Relaxed structures: P63/mmc Cd(0001) on I-42d AgGaS2(103)

8 cells of Cd(0001) on 1 of AgGaS2(103), with [11-20] along [010]; the film is strained by −2.9% and −3.8% in the plane and +6.8% along its normal. The learned potential PET-MAD placed the film on the substrate, for up to three pairs of terminations. DFT then relaxed up to 6 Å on each side of the interface, with the rest of the substrate held and the rest of the film rigid, and the same atoms of each slab alone.

The interface (16 Ag, 40 Cd, 16 Ga and 32 S atoms), relaxed in r2SCAN+rVV10:
104
Lattice="5.7346 0 0 -2.8673 10.0291 0 0 0 50.4" pbc="T T F"
S -1.931 7.725 6.728
S 4.299 3.574 7.181
Ag -0.136 9.101 7.38
Ag -0.536 5.861 7.673
Ga -0.428 2.175 8.434
S 4.551 0.061 8.546
Ga 2.922 8.092 8.722
S 1.432 6.39 9.233
Ag 3.073 4.343 9.265
S 1.231 2.534 9.9
Ag 2.741 0.529 10.336
S -1.472 8.451 10.564
Ga 0.03 6.783 10.993
S -1.25 4.914 11.358
Ga -0.002 3.056 11.766
S 4.301 1.329 12.228
Ag 2.867 9.28 12.485
S 1.216 7.387 12.853
Ag 2.867 5.495 13.222
S 1.434 3.416 13.479
Ga 2.867 1.71 13.959
S -1.216 9.846 14.328
Ga 0 7.954 14.696
S -1.434 6.248 15.176
Ag 0 4.169 15.433
S 4.084 2.277 15.802
Ag 0 0.384 16.171
S 1.434 8.334 16.427
Ga 2.867 6.628 16.908
S 1.651 4.736 17.276
Ga 2.867 2.843 17.645
S 1.434 1.137 18.125
Ag 0 9.088 18.382
S -1.651 7.195 18.75
Ag 0 5.303 19.119
S 4.301 3.224 19.376
Ga 0 1.518 19.856
S 1.651 9.654 20.225
Ga 2.867 7.762 20.593
S 1.434 6.056 21.073
Ag 2.867 3.977 21.33
S 1.216 2.084 21.699
Ag 2.867 0.192 22.067
S -1.434 8.142 22.324
Ga 0 6.436 22.805
S -1.216 4.544 23.173
Ga 0 2.651 23.542
S 4.301 0.945 24.022
Ag 2.867 8.896 24.279
S 1.201 7.012 24.663
Ag 2.861 5.123 25.01
S 1.445 3.032 25.26
Ga 2.874 1.325 25.75
S -1.216 9.467 26.131
Ga -0.031 7.555 26.51
S -1.494 5.885 26.987
Ag 0.046 3.905 27.189
S 4.173 1.931 27.513
Ag 2.768 9.944 27.937
S 1.407 7.849 28.282
Ga 3.053 6.267 28.95
S 1.69 4.294 29.061
Ga 2.983 2.39 29.417
S 1.513 0.604 29.772
Cd 0.446 8.997 30.438
Cd 0.122 4.385 31.265
Cd -1.507 6.85 31.269
Cd 4.36 1.888 31.645
Cd 2.829 9.396 32.01
Cd 2.97 4.389 32.23
Cd 1.325 6.877 32.233
Cd 1.413 1.919 32.302
Cd -0.988 8.319 33.932
Cd 3.354 0.811 34.287
Cd 4.731 3.313 34.801
Cd 3.25 5.92 34.797
Cd 0.49 0.73 35.03
Cd 0.349 5.871 35.037
Cd 1.854 3.318 35.137
Cd 1.783 8.393 35.128
Cd 1.726 1.727 37.832
Cd 4.593 1.727 37.832
Cd 0.292 4.234 37.832
Cd 3.16 4.234 37.832
Cd -1.141 6.741 37.832
Cd 1.726 6.741 37.832
Cd -2.575 9.249 37.832
Cd 0.292 9.249 37.832
Cd 0.293 0.896 40.791
Cd 3.161 0.896 40.791
Cd 1.727 3.404 40.791
Cd 4.594 3.404 40.791
Cd 0.293 5.911 40.791
Cd 3.161 5.911 40.791
Cd -1.14 8.418 40.791
Cd 1.727 8.418 40.791
Cd 1.727 1.728 43.752
Cd 4.595 1.728 43.752
Cd 0.294 4.236 43.752
Cd 3.161 4.236 43.752
Cd -1.14 6.743 43.752
Cd 1.727 6.743 43.752
Cd -2.574 9.25 43.752
Cd 0.294 9.25 43.752

The slab of I-42d AgGaS2(103) alone (16 Ag, 16 Ga and 32 S atoms), relaxed in r2SCAN+rVV10:
64
Lattice="5.7346 0 0 -2.8673 10.0291 0 0 0 38.4" pbc="T T F"
S -1.931 7.725 7.404
S 4.299 3.574 7.857
Ag -0.136 9.101 8.056
Ag -0.536 5.861 8.349
Ga -0.428 2.175 9.11
S 4.551 0.061 9.222
Ga 2.922 8.092 9.398
Ag 3.073 4.343 9.941
S 1.432 6.39 9.909
S 1.231 2.534 10.575
Ag 2.741 0.529 11.012
S -1.472 8.451 11.239
Ga 0.03 6.783 11.669
S -1.25 4.914 12.034
Ga -0.002 3.056 12.442
S 4.301 1.329 12.903
Ag 2.867 9.28 13.16
S 1.216 7.387 13.529
Ag 2.867 5.495 13.898
S 1.434 3.416 14.155
Ga 2.867 1.71 14.635
S -1.216 9.846 15.003
Ga 0 7.954 15.372
S -1.434 6.248 15.852
Ag 0 4.169 16.109
S 4.084 2.277 16.477
Ag 0 0.384 16.846
S 1.434 8.334 17.103
Ga 2.867 6.628 17.583
S 1.651 4.736 17.952
Ga 2.867 2.843 18.32
S 1.434 1.137 18.801
Ag 0 9.088 19.058
S -1.651 7.195 19.426
Ag 0 5.303 19.795
S 4.301 3.224 20.052
Ga 0 1.518 20.532
S 1.651 9.654 20.9
Ga 2.867 7.762 21.269
S 1.434 6.056 21.749
Ag 2.867 3.977 22.006
S 1.216 2.084 22.375
Ag 2.867 0.192 22.743
S -1.434 8.142 23
Ga 0 6.436 23.48
S -1.216 4.544 23.849
Ga 0 2.651 24.217
S 4.301 0.945 24.698
Ag 2.867 8.896 24.954
S 1.218 7.001 25.324
Ag 2.888 5.114 25.743
S 1.425 3.028 25.974
Ga 2.889 1.323 26.435
S -1.256 9.482 26.799
Ga 0.028 7.663 27.172
S -1.276 5.787 27.634
Ag 0.092 3.63 28.105
S 4.053 1.818 28.315
Ga 2.572 6.021 28.77
S 1.484 7.941 28.891
Ag -2.57 9.966 28.953
Ga 2.359 2.222 29.755
S 1.677 4.397 29.963
S 1.292 0.871 30.969

The strained slab of P63/mmc Cd(0001) alone (40 Cd atoms), relaxed in r2SCAN+rVV10:
40
Lattice="5.7346 0 0 -2.8673 10.0291 0 0 0 25.6" pbc="T T F"
Cd 0.43 9.142 6.95
Cd 1.865 1.621 7.003
Cd 4.734 1.621 6.955
Cd 0.431 4.128 6.974
Cd 3.297 4.126 6.969
Cd -1 6.635 6.977
Cd 1.867 6.637 6.982
Cd -2.437 9.141 6.981
Cd 0.42 0.746 9.865
Cd 3.289 0.747 9.868
Cd 1.856 3.255 9.909
Cd 4.723 3.254 9.892
Cd 0.42 5.763 9.878
Cd 3.287 5.761 9.856
Cd -1.012 8.268 9.882
Cd 1.855 8.27 9.91
Cd 1.88 1.603 12.824
Cd 4.747 1.603 12.824
Cd 0.446 4.11 12.824
Cd 3.314 4.11 12.824
Cd -0.987 6.617 12.824
Cd 1.88 6.617 12.824
Cd -2.421 9.124 12.824
Cd 0.446 9.124 12.824
Cd 0.447 0.772 15.783
Cd 3.315 0.772 15.783
Cd 1.881 3.28 15.783
Cd 4.748 3.28 15.783
Cd 0.447 5.787 15.783
Cd 3.315 5.787 15.783
Cd -0.986 8.294 15.783
Cd 1.881 8.294 15.783
Cd 1.881 1.604 18.744
Cd 4.748 1.604 18.744
Cd 0.448 4.111 18.744
Cd 3.315 4.111 18.744
Cd -0.986 6.619 18.744
Cd 1.881 6.619 18.744
Cd -2.42 9.126 18.744
Cd 0.448 9.126 18.744

The interface (16 Ag, 40 Cd, 16 Ga and 32 S atoms), relaxed in r2SCAN+rVV10:
104
Lattice="5.7346 0 0 -2.8673 10.0291 0 0 0 51.2" pbc="T T F"
S 1.3 8.575 6.834
S 1.661 5.073 7.878
Ga 2.36 7.239 8.064
Ag 0.331 9.498 8.876
S 1.489 1.527 8.951
Ga 2.561 3.453 9.076
S -1.69 7.66 9.513
Ag 0.069 5.848 9.742
S 4.456 3.687 10.208
Ga 0.022 1.808 10.65
S 1.602 10.019 11.036
Ga 2.886 8.153 11.397
S 1.425 6.441 11.853
Ag 2.858 4.349 12.092
S 1.218 2.457 12.51
Ag 2.867 0.576 12.876
S -1.434 8.527 13.133
Ga 0 6.82 13.613
S -1.216 4.928 13.982
Ga 0 3.035 14.35
S 4.301 1.329 14.83
Ag 2.867 9.28 15.087
S 1.216 7.387 15.456
Ag 2.867 5.495 15.825
S 1.434 3.416 16.081
Ga 2.867 1.71 16.562
S -1.216 9.846 16.93
Ga 0 7.954 17.299
S -1.434 6.248 17.779
Ag 0 4.169 18.036
S 4.084 2.277 18.404
Ag 0 0.384 18.773
S 1.434 8.334 19.03
Ga 2.867 6.628 19.51
S 1.651 4.736 19.879
Ga 2.867 2.843 20.247
S 1.434 1.137 20.727
Ag 0 9.088 20.984
S -1.651 7.195 21.353
Ag 0 5.303 21.721
S 4.301 3.224 21.978
Ga 0 1.518 22.459
S 1.651 9.654 22.827
Ga 2.867 7.762 23.196
S 1.434 6.056 23.676
Ag 2.867 3.977 23.933
S 1.216 2.084 24.301
Ag 2.867 0.192 24.67
S -1.434 8.142 24.927
Ga 0.01 6.437 25.416
S -1.238 4.557 25.802
Ga 0.009 2.686 26.146
S 4.319 0.944 26.579
Ag 2.886 8.874 26.943
S 1.294 6.933 27.222
S 1.467 3.108 27.89
Ag 3.1 5.216 27.854
Ga 2.812 1.308 28.264
S -1.184 9.421 28.763
Ga 0.376 7.684 29.213
Ag -0.277 3.78 29.649
S -1.214 6.058 29.771
Ag 2.276 9.339 30.001
S 4.119 1.69 30.073
Cd 2.524 6.957 31.376
Cd 2.602 1.957 32.219
Cd 1.181 4.544 32.268
Cd -1.688 9.43 32.459
Cd 3.991 4.518 32.616
Cd -0.171 2.001 32.681
Cd -0.299 6.969 32.692
Cd 1.18 9.422 32.718
Cd 3.982 2.767 35.204
Cd -0.262 5.294 35.311
Cd 5.462 0.281 35.365
Cd 2.6 5.3 35.539
Cd -1.717 7.8 35.5
Cd 2.583 0.289 35.59
Cd 1.164 7.799 35.556
Cd 1.138 2.804 35.702
Cd -0.275 1.935 38.449
Cd 2.592 1.935 38.449
Cd 1.159 4.442 38.449
Cd 4.026 4.442 38.449
Cd -0.275 6.95 38.449
Cd 2.592 6.95 38.449
Cd -1.709 9.457 38.449
Cd 1.159 9.457 38.449
Cd 2.593 0.258 41.408
Cd 5.461 0.258 41.408
Cd 1.16 2.766 41.408
Cd 4.027 2.766 41.408
Cd -0.274 5.273 41.408
Cd 2.593 5.273 41.408
Cd -1.707 7.78 41.408
Cd 1.16 7.78 41.408
Cd -0.274 1.934 44.369
Cd 2.594 1.934 44.369
Cd 1.16 4.441 44.369
Cd 4.027 4.441 44.369
Cd -0.274 6.948 44.369
Cd 2.594 6.948 44.369
Cd -1.707 9.456 44.369
Cd 1.16 9.456 44.369

The slab of I-42d AgGaS2(103) alone (16 Ag, 16 Ga and 32 S atoms), relaxed in r2SCAN+rVV10:
64
Lattice="5.7346 0 0 -2.8673 10.0291 0 0 0 38.4" pbc="T T F"
S 1.3 8.575 7.405
S 1.661 5.073 8.449
Ga 2.36 7.239 8.635
Ag 0.331 9.498 9.447
S 1.489 1.527 9.521
Ga 2.561 3.453 9.647
S -1.69 7.66 10.084
Ag 0.069 5.848 10.313
S 4.456 3.687 10.779
Ga 0.022 1.808 11.221
S 1.602 10.019 11.607
Ga 2.886 8.153 11.968
S 1.425 6.441 12.424
Ag 2.858 4.349 12.663
S 1.218 2.457 13.081
Ag 2.867 0.576 13.447
S -1.434 8.527 13.704
Ga 0 6.82 14.184
S -1.216 4.928 14.552
Ga 0 3.035 14.921
S 4.301 1.329 15.401
Ag 2.867 9.28 15.658
S 1.216 7.387 16.027
Ag 2.867 5.495 16.395
S 1.434 3.416 16.652
Ga 2.867 1.71 17.133
S -1.216 9.846 17.501
Ga 0 7.954 17.87
S -1.434 6.248 18.35
Ag 0 4.169 18.607
S 4.084 2.277 18.975
Ag 0 0.384 19.344
S 1.434 8.334 19.601
Ga 2.867 6.628 20.081
S 1.651 4.736 20.45
Ga 2.867 2.843 20.818
S 1.434 1.137 21.298
Ag 0 9.088 21.555
S -1.651 7.195 21.924
Ag 0 5.303 22.292
S 4.301 3.224 22.549
Ga 0 1.518 23.029
S 1.651 9.654 23.398
Ga 2.867 7.762 23.767
S 1.434 6.056 24.247
Ag 2.867 3.977 24.504
S 1.216 2.084 24.872
Ag 2.867 0.192 25.241
S -1.434 8.142 25.498
Ga -0.001 6.419 25.96
S -1.244 4.561 26.369
Ga 0.033 2.69 26.731
S 4.272 1.017 27.164
Ag 2.765 8.94 27.418
S 1.23 6.937 27.833
S 1.431 3.072 28.495
Ag 3.072 5.096 28.474
Ga 2.936 1.377 29.004
S -1.172 9.415 29.205
Ga -0.426 7.297 29.297
Ag -0.524 3.618 30.049
Ag 5.612 0.358 30.375
S -1.448 5.893 30.539
S 3.816 1.754 30.995
